Relaxed structures: P4/nmm LaOF(101) on Fm-3m ThO2(111)

1 cell of LaOF(101) on 2 of ThO2(111), with [010] along [10-1]; the film is strained by −2.6% and −3.3% in the plane and +3.3% along its normal. The learned potential PET-MAD placed the film on the substrate, for up to three pairs of terminations. DFT then relaxed up to 6 Å on each side of the interface, with the rest of the substrate held and the rest of the film rigid, and the same atoms of each slab alone.

The interface (12 F, 12 La, 36 O and 12 Th atoms), relaxed in r2SCAN+rVV10:
72
Lattice="3.9524 0 0 0 6.8458 0 0 0 51.2" pbc="T T F"
O 3.948 0.001 6.512
O 1.972 3.424 6.512
Th 1.973 1.14 7.248
Th 3.95 4.563 7.248
O 3.951 2.284 8.088
O 1.975 5.707 8.088
O 1.976 1.141 9.599
O 0 4.563 9.599
Th 3.95 2.282 10.417
Th 1.974 5.705 10.417
O 0 0 11.233
O 1.976 3.423 11.233
O 0 2.282 12.847
O 1.976 5.705 12.847
Th 0 0 13.654
Th 1.976 3.423 13.654
O 1.976 1.141 14.461
O 0 4.564 14.461
O 0 0 16.074
O 1.976 3.423 16.074
Th 1.976 1.141 16.881
Th 0 4.564 16.881
O 0 2.282 17.688
O 1.976 5.705 17.688
O 1.977 1.137 19.301
O 0 4.567 19.302
Th 0.001 2.287 20.11
Th 1.977 5.698 20.106
O 0.001 0.007 20.922
O 1.977 3.414 20.913
O 0.001 2.281 22.539
O 1.977 5.701 22.497
Th 0.003 0.003 23.292
Th 1.978 3.416 23.365
O 0.002 4.606 24.119
O 1.978 1.087 24.156
O 1.979 3.445 25.745
F 0.002 6.822 25.844
La 0.002 4.438 26.561
La 1.979 1.278 26.747
O 0.003 2.314 27.519
F 1.979 5.69 27.556
O 1.98 1.148 29.202
F 0.004 4.607 29.199
La 0.003 2.175 29.946
La 1.98 5.871 30.229
O 0.004 0.052 30.974
F 1.979 3.445 30.98
F 0.003 2.355 32.636
O 1.979 5.748 32.64
La 0.004 6.768 33.392
La 1.979 3.627 33.655
F 1.979 1.194 34.414
O 0.004 4.646 34.409
F 0.003 0.103 36.071
O 1.979 3.496 36.074
La 0.004 4.516 36.827
La 1.979 1.376 37.089
O 0.004 2.395 37.843
F 1.979 5.787 37.849
O 1.979 1.244 39.509
F 0.003 4.697 39.505
La 0.001 2.269 40.261
La 1.978 5.965 40.528
O 0.004 0.138 41.286
F 1.981 3.537 41.308
F 0.004 2.45 42.894
O 1.979 5.831 42.919
La 0.001 0.009 43.688
La 1.979 3.743 43.951
F 1.98 1.317 44.677
O 0.003 4.717 44.681

The strained slab of P4/nmm LaOF(101) alone (12 F, 12 La and 12 O atoms), relaxed in r2SCAN+rVV10:
36
Lattice="3.9524 0 0 0 6.8458 0 0 0 32" pbc="T T F"
O 1.986 3.426 6.583
F 0.01 6.81 6.578
La 0.009 4.398 7.305
La 1.985 1.277 7.556
O 0.009 2.305 8.323
F 1.986 5.682 8.348
F 0.01 4.601 9.935
O 1.986 1.147 9.956
La 0.009 2.176 10.719
La 1.986 5.862 10.978
O 0.01 0.046 11.733
F 1.984 3.439 11.738
F 0.009 2.348 13.395
O 1.985 5.741 13.399
La 0.009 6.762 14.151
La 1.984 3.621 14.413
F 1.984 1.187 15.173
O 0.01 4.64 15.167
F 0.009 0.097 16.829
O 1.985 3.49 16.833
La 0.009 4.51 17.585
La 1.984 1.369 17.848
O 0.01 2.388 18.602
F 1.984 5.781 18.607
O 1.985 1.238 20.268
F 0.009 4.691 20.264
La 0.007 2.263 21.019
La 1.983 5.958 21.287
O 0.009 0.131 22.044
F 1.986 3.53 22.066
F 0.009 2.443 23.653
O 1.984 5.824 23.677
La 0.006 0.003 24.447
La 1.985 3.737 24.71
F 1.985 1.31 25.436
O 0.008 4.711 25.44
